Relaxed structures: Im-3m Na(110) on Pmmn Ag3Sn(100)

10 cells of Na(110) on 4 of Ag3Sn(100), with [1-10] along [010]; the film is strained by +1.8% and −1.2% in the plane and +0.4% along its normal. The learned potential PET-MAD placed the film on the substrate, for up to three pairs of terminations. DFT then relaxed up to 6 Å on each side of the interface, with the rest of the substrate held and the rest of the film rigid, and the same atoms of each slab alone.

The interface (Ag60Na40Sn20), relaxed in r2SCAN+rVV10:
120
Lattice="0 6.0215 0 -20.6607 0 0 0 0 34.56" pbc="T T F"
Sn -19.762 0.003 6.586
Sn -14.597 0.003 6.586
Sn -9.432 0.003 6.586
Sn -4.267 0.003 6.586
Ag -17.213 1.488 6.842
Ag -12.048 1.488 6.842
Ag -6.883 1.488 6.842
Ag -1.718 1.488 6.842
Ag -19.757 3.01 6.827
Ag -14.592 3.01 6.827
Ag -9.427 3.01 6.827
Ag -4.262 3.01 6.827
Ag -17.213 4.535 6.843
Ag -12.048 4.535 6.843
Ag -6.883 4.535 6.843
Ag -1.718 4.535 6.843
Ag -16.349 0.001 9.19
Ag -11.184 0.001 9.19
Ag -6.019 0.001 9.19
Ag -0.854 0.001 9.19
Ag -18.951 1.463 9.183
Ag -13.785 1.463 9.183
Ag -8.62 1.463 9.183
Ag -3.455 1.463 9.183
Sn -16.388 3.013 9.202
Sn -11.222 3.013 9.202
Sn -6.057 3.013 9.202
Sn -0.892 3.013 9.202
Ag -18.953 4.561 9.183
Ag -13.788 4.561 9.183
Ag -8.623 4.561 9.183
Ag -3.458 4.561 9.183
Sn -19.792 0 11.591
Sn -14.627 0 11.591
Sn -9.462 0 11.591
Sn -4.296 0 11.591
Ag -17.236 1.506 11.591
Ag -12.071 1.506 11.591
Ag -6.906 1.506 11.591
Ag -1.74 1.506 11.591
Ag -19.767 3.011 11.591
Ag -14.602 3.011 11.591
Ag -9.436 3.011 11.591
Ag -4.271 3.011 11.591
Ag -17.236 4.516 11.591
Ag -12.071 4.516 11.591
Ag -6.906 4.516 11.591
Ag -1.74 4.516 11.591
Sn -16.388 3.006 13.947
Sn -11.205 3.037 13.937
Ag -16.364 0.027 13.996
Ag -11.21 0.008 14.013
Ag -6.04 0.007 13.989
Ag -0.862 0.009 13.977
Ag -18.94 1.488 13.996
Ag -13.771 1.476 13.957
Ag -8.581 1.458 13.971
Ag -3.409 1.451 14.019
Sn -6.027 3.038 13.971
Sn -0.878 2.991 13.974
Ag -18.922 4.52 13.984
Ag -13.759 4.529 14.012
Ag -8.609 4.538 13.979
Ag -3.454 4.511 13.951
Ag -12.09 1.64 16.307
Ag -6.825 1.619 16.347
Ag -14.68 2.929 16.332
Ag -9.421 2.937 16.284
Ag -17.135 4.545 16.328
Ag -1.775 4.533 16.256
Ag -17.307 1.568 16.414
Ag -4.187 2.929 16.406
Ag -7.006 4.565 16.398
Sn -19.784 5.939 16.397
Sn -4.381 5.931 16.416
Sn -14.574 6.002 16.442
Sn -9.526 0.018 16.472
Ag -1.662 1.506 16.496
Ag -19.802 3.013 16.452
Ag -12.034 4.52 16.465
Na -5.58 3.89 18.923
Na -11.811 0.699 18.99
Na -7.635 0.796 19.018
Na -16.039 0.996 19.046
Na -13.819 3.84 18.962
Na -9.797 3.812 18.979
Na -18.112 4.005 18.964
Na -1.375 4.082 18.991
Na -3.394 1.149 19.089
Na -20.143 1.219 19.139
Na -7.66 3.946 22.028
Na -15.944 3.968 22.02
Na -3.528 3.998 22.034
Na -13.872 0.935 22.055
Na -9.738 0.924 22.056
Na -18.008 0.977 22.108
Na -5.592 0.961 22.073
Na -1.469 0.992 22.144
Na -11.806 3.933 22.065
Na -20.067 4.008 22.084
Na -20.065 0.943 25.117
Na -15.933 0.943 25.117
Na -11.801 0.943 25.117
Na -7.669 0.943 25.117
Na -3.537 0.943 25.117
Na -17.999 3.954 25.117
Na -13.867 3.954 25.117
Na -9.735 3.954 25.117
Na -5.603 3.954 25.117
Na -1.471 3.954 25.117
Na -17.999 0.947 28.084
Na -13.867 0.947 28.084
Na -9.735 0.947 28.084
Na -5.603 0.947 28.084
Na -1.471 0.947 28.084
Na -20.065 3.958 28.084
Na -15.933 3.958 28.084
Na -11.801 3.958 28.084
Na -7.669 3.958 28.084
Na -3.537 3.958 28.084

The strained slab of Im-3m Na(110) alone (Na40), relaxed in r2SCAN+rVV10:
40
Lattice="0 6.0215 0 -20.6607 0 0 0 0 22.4" pbc="T T F"
Na -15.921 0.948 6.777
Na -11.796 0.95 6.78
Na -20.057 0.954 6.781
Na -7.671 0.952 6.776
Na -3.541 0.955 6.777
Na -17.99 3.964 6.779
Na -13.861 3.959 6.78
Na -9.73 3.963 6.785
Na -5.601 3.966 6.784
Na -1.467 3.968 6.772
Na -17.993 0.937 9.7
Na -13.862 0.943 9.703
Na -9.735 0.944 9.696
Na -5.604 0.929 9.697
Na -1.474 0.933 9.7
Na -7.671 3.948 9.706
Na -3.537 3.945 9.705
Na -20.065 3.952 9.7
Na -15.931 3.957 9.704
Na -11.8 3.951 9.697
Na -20.062 0.941 12.66
Na -15.93 0.941 12.66
Na -11.798 0.941 12.66
Na -7.666 0.941 12.66
Na -3.534 0.941 12.66
Na -17.996 3.952 12.66
Na -13.864 3.952 12.66
Na -9.732 3.952 12.66
Na -5.6 3.952 12.66
Na -1.468 3.952 12.66
Na -17.996 0.945 15.628
Na -13.864 0.945 15.628
Na -9.732 0.945 15.628
Na -5.599 0.945 15.628
Na -1.467 0.945 15.628
Na -20.062 3.956 15.628
Na -15.93 3.956 15.628
Na -11.798 3.956 15.628
Na -7.665 3.956 15.628
Na -3.533 3.956 15.628
